Relaxed structures from a DFT study of NH adsorbed on Ir(111) precovered with 7.8 NH per nm²

They can include metastable forms and reference structures, such as a clean host or a free molecule. Learned potentials proposed many of the starting structures, and made any amorphous part.

A slab (H9Ir96N9), relaxed in rev-vdW-DF2 with the first 64 atoms held:
114
Lattice="10.9144 0 0 -5.4572 9.4522 0 0 0 27.5" pbc="T T F"
Ir 1.364 0.788 6
Ir 4.093 0.788 6
Ir 6.822 0.788 6
Ir 9.55 0.788 6
Ir 0 3.151 6
Ir 2.729 3.151 6
Ir 5.457 3.151 6
Ir 8.186 3.151 6
Ir -1.364 5.514 6
Ir 1.364 5.514 6
Ir 4.093 5.514 6
Ir 6.822 5.514 6
Ir -2.729 7.877 6
Ir 0 7.877 6
Ir 2.729 7.877 6
Ir 5.457 7.877 6
Ir 0 0 8.228
Ir 2.729 0 8.228
Ir 5.457 0 8.228
Ir 8.186 0 8.228
Ir -1.364 2.363 8.228
Ir 1.364 2.363 8.228
Ir 4.093 2.363 8.228
Ir 6.822 2.363 8.228
Ir -2.729 4.726 8.228
Ir 0 4.726 8.228
Ir 2.729 4.726 8.228
Ir 5.457 4.726 8.228
Ir -4.093 7.089 8.228
Ir -1.364 7.089 8.228
Ir 1.364 7.089 8.228
Ir 4.093 7.089 8.228
Ir 0 1.575 10.456
Ir 2.729 1.575 10.456
Ir 5.457 1.575 10.456
Ir 8.186 1.575 10.456
Ir -1.364 3.938 10.456
Ir 1.364 3.938 10.456
Ir 4.093 3.938 10.456
Ir 6.822 3.938 10.456
Ir -2.729 6.301 10.456
Ir 0 6.301 10.456
Ir 2.729 6.301 10.456
Ir 5.457 6.301 10.456
Ir -4.093 8.665 10.456
Ir -1.364 8.665 10.456
Ir 1.364 8.665 10.456
Ir 4.093 8.665 10.456
Ir 1.364 0.788 12.684
Ir 4.093 0.788 12.684
Ir 6.822 0.788 12.684
Ir 9.55 0.788 12.684
Ir 0 3.151 12.684
Ir 2.729 3.151 12.684
Ir 5.457 3.151 12.684
Ir 8.186 3.151 12.684
Ir -1.364 5.514 12.684
Ir 1.364 5.514 12.684
Ir 4.093 5.514 12.684
Ir 6.822 5.514 12.684
Ir -2.729 7.877 12.684
Ir 0 7.877 12.684
Ir 2.729 7.877 12.684
Ir 5.457 7.877 12.684
Ir -2.72 4.714 14.848
Ir 0.006 0.017 14.923
Ir 5.447 0.006 14.902
Ir 1.379 2.349 14.944
Ir 4.097 2.363 14.898
Ir 6.827 2.362 14.924
Ir 9.544 2.366 14.913
Ir 0.003 4.71 14.923
Ir 2.714 4.716 14.87
Ir 5.435 4.707 14.943
Ir -4.093 7.097 14.889
Ir -1.373 7.09 14.891
Ir 1.369 7.103 14.896
Ir 4.087 7.1 14.89
Ir -2.729 9.441 14.913
Ir 2.73 9.435 14.923
Ir 6.854 3.977 17.112
Ir -2.727 6.256 17.081
Ir -0.005 6.311 17.06
Ir 2.731 6.304 17.074
Ir 5.476 6.282 17.08
Ir 2.734 1.531 17.243
Ir 0.054 1.621 17.227
Ir 5.469 1.631 17.17
Ir 8.181 1.592 17.196
Ir -1.387 3.986 17.238
Ir 1.405 3.988 17.2
Ir -4.1 8.626 17.2
Ir -1.394 8.595 17.232
Ir 4.158 4.01 17.251
Ir 1.384 8.601 17.285
Ir 4.056 8.582 17.252
N 6.799 0.818 18.431
N 9.578 0.778 18.397
N 4.113 2.395 18.435
N 0.04 3.224 18.455
N 8.121 4.786 18.477
N 2.752 4.86 18.453
N -0.019 7.746 18.47
N 5.467 7.745 18.45
N -2.765 9.395 18.484
H 9.556 0.793 19.424
H 6.793 0.855 19.457
H 4.135 2.386 19.462
H 0.045 3.227 19.481
H 8.112 4.795 19.502
H 2.755 4.857 19.479
H -0.035 7.725 19.495
H 5.499 7.75 19.475
H -2.78 9.392 19.512

A slab (H9Ir96N9), relaxed in rev-vdW-DF2 with the first 64 atoms held:
114
Lattice="10.9144 0 0 -5.4572 9.4522 0 0 0 27.5" pbc="T T F"
Ir 1.364 0.788 6
Ir 4.093 0.788 6
Ir 6.822 0.788 6
Ir 9.55 0.788 6
Ir 0 3.151 6
Ir 2.729 3.151 6
Ir 5.457 3.151 6
Ir 8.186 3.151 6
Ir -1.364 5.514 6
Ir 1.364 5.514 6
Ir 4.093 5.514 6
Ir 6.822 5.514 6
Ir -2.729 7.877 6
Ir 0 7.877 6
Ir 2.729 7.877 6
Ir 5.457 7.877 6
Ir 0 0 8.228
Ir 2.729 0 8.228
Ir 5.457 0 8.228
Ir 8.186 0 8.228
Ir -1.364 2.363 8.228
Ir 1.364 2.363 8.228
Ir 4.093 2.363 8.228
Ir 6.822 2.363 8.228
Ir -2.729 4.726 8.228
Ir 0 4.726 8.228
Ir 2.729 4.726 8.228
Ir 5.457 4.726 8.228
Ir -4.093 7.089 8.228
Ir -1.364 7.089 8.228
Ir 1.364 7.089 8.228
Ir 4.093 7.089 8.228
Ir 0 1.575 10.456
Ir 2.729 1.575 10.456
Ir 5.457 1.575 10.456
Ir 8.186 1.575 10.456
Ir -1.364 3.938 10.456
Ir 1.364 3.938 10.456
Ir 4.093 3.938 10.456
Ir 6.822 3.938 10.456
Ir -2.729 6.301 10.456
Ir 0 6.301 10.456
Ir 2.729 6.301 10.456
Ir 5.457 6.301 10.456
Ir -4.093 8.665 10.456
Ir -1.364 8.665 10.456
Ir 1.364 8.665 10.456
Ir 4.093 8.665 10.456
Ir 1.364 0.788 12.684
Ir 4.093 0.788 12.684
Ir 6.822 0.788 12.684
Ir 9.55 0.788 12.684
Ir 0 3.151 12.684
Ir 2.729 3.151 12.684
Ir 5.457 3.151 12.684
Ir 8.186 3.151 12.684
Ir -1.364 5.514 12.684
Ir 1.364 5.514 12.684
Ir 4.093 5.514 12.684
Ir 6.822 5.514 12.684
Ir -2.729 7.877 12.684
Ir 0 7.877 12.684
Ir 2.729 7.877 12.684
Ir 5.457 7.877 12.684
Ir 2.719 0.011 14.894
Ir 5.467 0.017 14.897
Ir 8.181 0.013 14.897
Ir 1.362 2.344 14.901
Ir 6.823 2.349 14.919
Ir -1.362 2.383 14.907
Ir 4.096 2.38 14.907
Ir -0.003 4.723 14.927
Ir 2.738 4.736 14.921
Ir 8.173 4.732 14.919
Ir -1.361 7.078 14.912
Ir 1.367 7.076 14.881
Ir 4.099 7.077 14.915
Ir 6.822 7.07 14.883
Ir -5.445 9.449 14.869
Ir 5.459 4.723 14.953
Ir -1.369 8.674 17.042
Ir 0.004 1.547 17.148
Ir 1.33 3.87 17.087
Ir -4.09 8.66 17.087
Ir 1.364 8.653 17.085
Ir 4.121 8.684 17.058
Ir -1.276 3.935 17.233
Ir 6.842 3.938 17.197
Ir -2.743 6.339 17.217
Ir 0.051 6.322 17.186
Ir 2.694 6.356 17.195
Ir 5.516 6.357 17.201
Ir 2.642 1.495 17.288
Ir 5.485 1.488 17.266
Ir 8.173 1.472 17.261
Ir 4.049 3.934 17.362
N 8.241 3.122 18.402
N -1.322 5.561 18.432
N 4.098 5.647 18.436
N 4.072 0.632 18.459
N 9.628 0.683 18.452
N 2.559 3.121 18.48
N 5.517 3.108 18.452
N -4.078 7.204 18.488
N 1.359 7.192 18.474
H 8.228 3.138 19.429
H 4.075 0.611 19.484
H 9.629 0.668 19.475
H 2.535 3.12 19.506
H 5.555 3.1 19.48
H -1.301 5.582 19.458
H 4.09 5.702 19.463
H -4.09 7.192 19.515
H 1.351 7.165 19.5

A slab (H9Ir96N9), relaxed in rev-vdW-DF2 with the first 64 atoms held:
114
Lattice="10.9144 0 0 -5.4572 9.4522 0 0 0 27.5" pbc="T T F"
Ir 1.364 0.788 6
Ir 4.093 0.788 6
Ir 6.822 0.788 6
Ir 9.55 0.788 6
Ir 0 3.151 6
Ir 2.729 3.151 6
Ir 5.457 3.151 6
Ir 8.186 3.151 6
Ir -1.364 5.514 6
Ir 1.364 5.514 6
Ir 4.093 5.514 6
Ir 6.822 5.514 6
Ir -2.729 7.877 6
Ir 0 7.877 6
Ir 2.729 7.877 6
Ir 5.457 7.877 6
Ir 0 0 8.228
Ir 2.729 0 8.228
Ir 5.457 0 8.228
Ir 8.186 0 8.228
Ir -1.364 2.363 8.228
Ir 1.364 2.363 8.228
Ir 4.093 2.363 8.228
Ir 6.822 2.363 8.228
Ir -2.729 4.726 8.228
Ir 0 4.726 8.228
Ir 2.729 4.726 8.228
Ir 5.457 4.726 8.228
Ir -4.093 7.089 8.228
Ir -1.364 7.089 8.228
Ir 1.364 7.089 8.228
Ir 4.093 7.089 8.228
Ir 0 1.575 10.456
Ir 2.729 1.575 10.456
Ir 5.457 1.575 10.456
Ir 8.186 1.575 10.456
Ir -1.364 3.938 10.456
Ir 1.364 3.938 10.456
Ir 4.093 3.938 10.456
Ir 6.822 3.938 10.456
Ir -2.729 6.301 10.456
Ir 0 6.301 10.456
Ir 2.729 6.301 10.456
Ir 5.457 6.301 10.456
Ir -4.093 8.665 10.456
Ir -1.364 8.665 10.456
Ir 1.364 8.665 10.456
Ir 4.093 8.665 10.456
Ir 1.364 0.788 12.684
Ir 4.093 0.788 12.684
Ir 6.822 0.788 12.684
Ir 9.55 0.788 12.684
Ir 0 3.151 12.684
Ir 2.729 3.151 12.684
Ir 5.457 3.151 12.684
Ir 8.186 3.151 12.684
Ir -1.364 5.514 12.684
Ir 1.364 5.514 12.684
Ir 4.093 5.514 12.684
Ir 6.822 5.514 12.684
Ir -2.729 7.877 12.684
Ir 0 7.877 12.684
Ir 2.729 7.877 12.684
Ir 5.457 7.877 12.684
Ir 8.198 0.003 14.942
Ir -1.362 2.373 14.882
Ir 1.356 2.36 14.898
Ir 4.105 2.362 14.907
Ir 6.834 2.362 14.93
Ir -0.001 4.707 14.881
Ir 2.736 4.715 14.931
Ir 5.459 4.722 14.897
Ir 8.185 4.721 14.93
Ir -1.357 7.094 14.895
Ir 1.361 7.093 14.893
Ir 4.101 7.092 14.9
Ir 6.819 7.079 14.88
Ir -5.447 9.435 14.921
Ir -2.733 9.449 14.931
Ir 0.004 9.44 14.874
Ir 5.464 1.534 17.076
Ir 0.031 1.573 17.121
Ir 2.706 1.598 17.097
Ir -2.712 6.326 17.086
Ir 0.017 6.271 17.071
Ir 2.709 6.31 17.073
Ir 8.181 1.613 17.235
Ir 1.352 3.937 17.243
Ir 4.088 3.927 17.228
Ir -1.322 4 17.226
Ir 6.78 3.964 17.194
Ir 5.462 6.24 17.189
Ir -1.325 8.682 17.227
Ir 1.305 8.666 17.229
Ir -3.993 8.727 17.263
Ir 4.075 8.665 17.32
N 9.614 0.883 18.449
N 8.17 3.23 18.432
N 5.536 7.833 18.41
N 5.448 0.095 18.499
N 2.725 3.084 18.464
N 5.438 4.714 18.502
N 0.024 4.828 18.491
N -2.641 7.804 18.46
N 2.635 7.767 18.453
H 5.529 7.798 19.437
H 5.44 0.06 19.525
H 9.594 0.88 19.476
H 2.733 3.103 19.488
H 8.141 3.235 19.458
H 5.462 4.712 19.529
H 0.024 4.813 19.517
H -2.623 7.847 19.484
H 2.624 7.788 19.479

A slab (H9Ir96N9), relaxed in rev-vdW-DF2 with the first 64 atoms held:
114
Lattice="10.9144 0 0 -5.4572 9.4522 0 0 0 27.5" pbc="T T F"
Ir 1.364 0.788 6
Ir 4.093 0.788 6
Ir 6.822 0.788 6
Ir 9.55 0.788 6
Ir 0 3.151 6
Ir 2.729 3.151 6
Ir 5.457 3.151 6
Ir 8.186 3.151 6
Ir -1.364 5.514 6
Ir 1.364 5.514 6
Ir 4.093 5.514 6
Ir 6.822 5.514 6
Ir -2.729 7.877 6
Ir 0 7.877 6
Ir 2.729 7.877 6
Ir 5.457 7.877 6
Ir 0 0 8.228
Ir 2.729 0 8.228
Ir 5.457 0 8.228
Ir 8.186 0 8.228
Ir -1.364 2.363 8.228
Ir 1.364 2.363 8.228
Ir 4.093 2.363 8.228
Ir 6.822 2.363 8.228
Ir -2.729 4.726 8.228
Ir 0 4.726 8.228
Ir 2.729 4.726 8.228
Ir 5.457 4.726 8.228
Ir -4.093 7.089 8.228
Ir -1.364 7.089 8.228
Ir 1.364 7.089 8.228
Ir 4.093 7.089 8.228
Ir 0 1.575 10.456
Ir 2.729 1.575 10.456
Ir 5.457 1.575 10.456
Ir 8.186 1.575 10.456
Ir -1.364 3.938 10.456
Ir 1.364 3.938 10.456
Ir 4.093 3.938 10.456
Ir 6.822 3.938 10.456
Ir -2.729 6.301 10.456
Ir 0 6.301 10.456
Ir 2.729 6.301 10.456
Ir 5.457 6.301 10.456
Ir -4.093 8.665 10.456
Ir -1.364 8.665 10.456
Ir 1.364 8.665 10.456
Ir 4.093 8.665 10.456
Ir 1.364 0.788 12.684
Ir 4.093 0.788 12.684
Ir 6.822 0.788 12.684
Ir 9.55 0.788 12.684
Ir 0 3.151 12.684
Ir 2.729 3.151 12.684
Ir 5.457 3.151 12.684
Ir 8.186 3.151 12.684
Ir -1.364 5.514 12.684
Ir 1.364 5.514 12.684
Ir 4.093 5.514 12.684
Ir 6.822 5.514 12.684
Ir -2.729 7.877 12.684
Ir 0 7.877 12.684
Ir 2.729 7.877 12.684
Ir 5.457 7.877 12.684
Ir -1.353 2.36 14.863
Ir 1.362 2.373 14.898
Ir 4.097 2.379 14.895
Ir 6.815 2.377 14.899
Ir -2.723 4.736 14.895
Ir 0.01 4.717 14.934
Ir 2.73 4.742 14.907
Ir 5.46 4.71 14.915
Ir -1.359 7.083 14.893
Ir 1.37 7.088 14.927
Ir 6.813 7.094 14.919
Ir -2.697 9.431 14.936
Ir 0.01 9.442 14.881
Ir 2.734 9.441 14.917
Ir 5.448 9.44 14.855
Ir 4.095 7.083 14.951
Ir 2.718 1.548 17.071
Ir 0.001 1.561 17.102
Ir 5.448 1.579 17.075
Ir 8.212 1.598 17.066
Ir -1.35 3.878 17.131
Ir -4.112 8.707 17.104
Ir -2.713 6.335 17.168
Ir -0.086 6.263 17.185
Ir 5.502 6.317 17.193
Ir 1.344 8.748 17.2
Ir 4.141 8.722 17.209
Ir 1.305 3.837 17.26
Ir 4.121 3.858 17.26
Ir 6.808 3.855 17.286
Ir 2.688 6.323 17.341
Ir -1.408 8.716 17.271
N 1.237 5.455 18.449
N 4.155 5.492 18.427
N 6.876 5.525 18.424
N 0.071 0.07 18.466
N 5.442 0.137 18.461
N 2.72 2.988 18.456
N 8.267 3.055 18.456
N -1.398 7.092 18.47
N 2.727 8.017 18.453
H 6.896 5.577 19.449
H 0.064 0.077 19.492
H 5.439 0.147 19.487
H 2.711 2.974 19.481
H 8.272 3.022 19.48
H 1.208 5.469 19.476
H 4.191 5.501 19.454
H -1.421 7.054 19.496
H 2.733 8.053 19.481

A slab (H9Ir96N9), relaxed in rev-vdW-DF2 with the first 64 atoms held:
114
Lattice="10.9144 0 0 -5.4572 9.4522 0 0 0 27.5" pbc="T T F"
Ir 1.364 0.788 6
Ir 4.093 0.788 6
Ir 6.822 0.788 6
Ir 9.55 0.788 6
Ir 0 3.151 6
Ir 2.729 3.151 6
Ir 5.457 3.151 6
Ir 8.186 3.151 6
Ir -1.364 5.514 6
Ir 1.364 5.514 6
Ir 4.093 5.514 6
Ir 6.822 5.514 6
Ir -2.729 7.877 6
Ir 0 7.877 6
Ir 2.729 7.877 6
Ir 5.457 7.877 6
Ir 0 0 8.228
Ir 2.729 0 8.228
Ir 5.457 0 8.228
Ir 8.186 0 8.228
Ir -1.364 2.363 8.228
Ir 1.364 2.363 8.228
Ir 4.093 2.363 8.228
Ir 6.822 2.363 8.228
Ir -2.729 4.726 8.228
Ir 0 4.726 8.228
Ir 2.729 4.726 8.228
Ir 5.457 4.726 8.228
Ir -4.093 7.089 8.228
Ir -1.364 7.089 8.228
Ir 1.364 7.089 8.228
Ir 4.093 7.089 8.228
Ir 0 1.575 10.456
Ir 2.729 1.575 10.456
Ir 5.457 1.575 10.456
Ir 8.186 1.575 10.456
Ir -1.364 3.938 10.456
Ir 1.364 3.938 10.456
Ir 4.093 3.938 10.456
Ir 6.822 3.938 10.456
Ir -2.729 6.301 10.456
Ir 0 6.301 10.456
Ir 2.729 6.301 10.456
Ir 5.457 6.301 10.456
Ir -4.093 8.665 10.456
Ir -1.364 8.665 10.456
Ir 1.364 8.665 10.456
Ir 4.093 8.665 10.456
Ir 1.364 0.788 12.684
Ir 4.093 0.788 12.684
Ir 6.822 0.788 12.684
Ir 9.55 0.788 12.684
Ir 0 3.151 12.684
Ir 2.729 3.151 12.684
Ir 5.457 3.151 12.684
Ir 8.186 3.151 12.684
Ir -1.364 5.514 12.684
Ir 1.364 5.514 12.684
Ir 4.093 5.514 12.684
Ir 6.822 5.514 12.684
Ir -2.729 7.877 12.684
Ir 0 7.877 12.684
Ir 2.729 7.877 12.684
Ir 5.457 7.877 12.684
Ir 0.008 0.015 14.919
Ir 5.452 0.021 14.927
Ir -1.368 2.37 14.891
Ir 4.088 2.371 14.891
Ir 6.829 2.36 14.887
Ir 0.002 4.714 14.921
Ir 2.718 4.713 14.874
Ir 8.19 4.71 14.874
Ir -4.092 7.092 14.885
Ir -1.369 7.094 14.885
Ir 1.369 7.087 14.861
Ir 4.088 7.097 14.891
Ir -2.728 9.44 14.904
Ir 2.74 9.442 14.932
Ir 1.369 2.35 14.959
Ir 5.464 4.697 14.963
Ir -2.721 6.289 17.059
Ir 0.016 6.337 17.078
Ir 2.724 6.312 17.079
Ir 5.464 6.299 17.075
Ir 1.364 8.619 17.134
Ir 2.689 1.525 17.211
Ir 8.163 1.521 17.174
Ir 5.475 1.565 17.173
Ir -1.357 4.016 17.235
Ir 1.39 3.992 17.208
Ir 4.128 4.02 17.244
Ir -4.106 8.632 17.195
Ir -1.351 8.617 17.235
Ir 0.011 1.606 17.258
Ir 6.821 4.002 17.291
Ir 4.028 8.584 17.26
N 9.526 0.757 18.435
N 6.844 2.333 18.436
N 4.069 2.37 18.381
N 5.456 7.758 18.447
N 0.03 3.217 18.467
N -2.711 4.872 18.485
N 2.728 4.864 18.462
N 0.059 7.817 18.464
N -2.761 9.391 18.468
H 4.09 2.343 19.407
H 9.487 0.772 19.461
H 6.835 2.288 19.462
H 0.04 3.236 19.493
H -2.704 4.889 19.512
H 2.719 4.869 19.488
H 0.053 7.804 19.488
H 5.48 7.76 19.472
H -2.781 9.404 19.495

A slab (H8Ir96N8), relaxed in rev-vdW-DF2 with the first 64 atoms held:
112
Lattice="10.9144 0 0 -5.4572 9.4522 0 0 0 27.5" pbc="T T F"
Ir 1.364 0.788 6
Ir 4.093 0.788 6
Ir 6.822 0.788 6
Ir 9.55 0.788 6
Ir 0 3.151 6
Ir 2.729 3.151 6
Ir 5.457 3.151 6
Ir 8.186 3.151 6
Ir -1.364 5.514 6
Ir 1.364 5.514 6
Ir 4.093 5.514 6
Ir 6.822 5.514 6
Ir -2.729 7.877 6
Ir 0 7.877 6
Ir 2.729 7.877 6
Ir 5.457 7.877 6
Ir 0 0 8.228
Ir 2.729 0 8.228
Ir 5.457 0 8.228
Ir 8.186 0 8.228
Ir -1.364 2.363 8.228
Ir 1.364 2.363 8.228
Ir 4.093 2.363 8.228
Ir 6.822 2.363 8.228
Ir -2.729 4.726 8.228
Ir 0 4.726 8.228
Ir 2.729 4.726 8.228
Ir 5.457 4.726 8.228
Ir -4.093 7.089 8.228
Ir -1.364 7.089 8.228
Ir 1.364 7.089 8.228
Ir 4.093 7.089 8.228
Ir 0 1.575 10.456
Ir 2.729 1.575 10.456
Ir 5.457 1.575 10.456
Ir 8.186 1.575 10.456
Ir -1.364 3.938 10.456
Ir 1.364 3.938 10.456
Ir 4.093 3.938 10.456
Ir 6.822 3.938 10.456
Ir -2.729 6.301 10.456
Ir 0 6.301 10.456
Ir 2.729 6.301 10.456
Ir 5.457 6.301 10.456
Ir -4.093 8.665 10.456
Ir -1.364 8.665 10.456
Ir 1.364 8.665 10.456
Ir 4.093 8.665 10.456
Ir 1.364 0.788 12.684
Ir 4.093 0.788 12.684
Ir 6.822 0.788 12.684
Ir 9.55 0.788 12.684
Ir 0 3.151 12.684
Ir 2.729 3.151 12.684
Ir 5.457 3.151 12.684
Ir 8.186 3.151 12.684
Ir -1.364 5.514 12.684
Ir 1.364 5.514 12.684
Ir 4.093 5.514 12.684
Ir 6.822 5.514 12.684
Ir -2.729 7.877 12.684
Ir 0 7.877 12.684
Ir 2.729 7.877 12.684
Ir 5.457 7.877 12.684
Ir 2.723 0.008 14.899
Ir 8.18 0.008 14.899
Ir -1.361 2.383 14.913
Ir 1.361 2.35 14.909
Ir 4.096 2.383 14.913
Ir 6.819 2.35 14.909
Ir -2.734 4.737 14.894
Ir -0.003 4.721 14.942
Ir 2.723 4.737 14.894
Ir 5.454 4.721 14.942
Ir -1.357 7.077 14.921
Ir 1.367 7.076 14.891
Ir 4.1 7.076 14.921
Ir 6.824 7.076 14.891
Ir -5.446 9.45 14.877
Ir 0.011 9.45 14.877
Ir 1.353 3.871 17.109
Ir 6.81 3.871 17.109
Ir -4.09 8.653 17.097
Ir -1.345 8.699 17.062
Ir 1.367 8.653 17.098
Ir 4.113 8.698 17.062
Ir 0.005 1.556 17.156
Ir 5.462 1.556 17.156
Ir -2.729 6.33 17.222
Ir 0.054 6.31 17.196
Ir 2.727 6.33 17.222
Ir 5.512 6.31 17.196
Ir 2.666 1.499 17.28
Ir 8.123 1.498 17.281
Ir -1.325 3.915 17.278
Ir 4.132 3.915 17.277
N 4.146 0.711 18.442
N 9.603 0.71 18.442
N 2.667 3.137 18.444
N 8.124 3.137 18.444
N -1.323 5.554 18.449
N 4.134 5.554 18.448
N -4.086 7.177 18.472
N 1.37 7.176 18.472
H 4.146 0.694 19.466
H 9.604 0.695 19.466
H 2.651 3.137 19.469
H 8.109 3.136 19.469
H -1.309 5.588 19.474
H 4.15 5.588 19.474
H -4.103 7.159 19.498
H 1.353 7.157 19.498
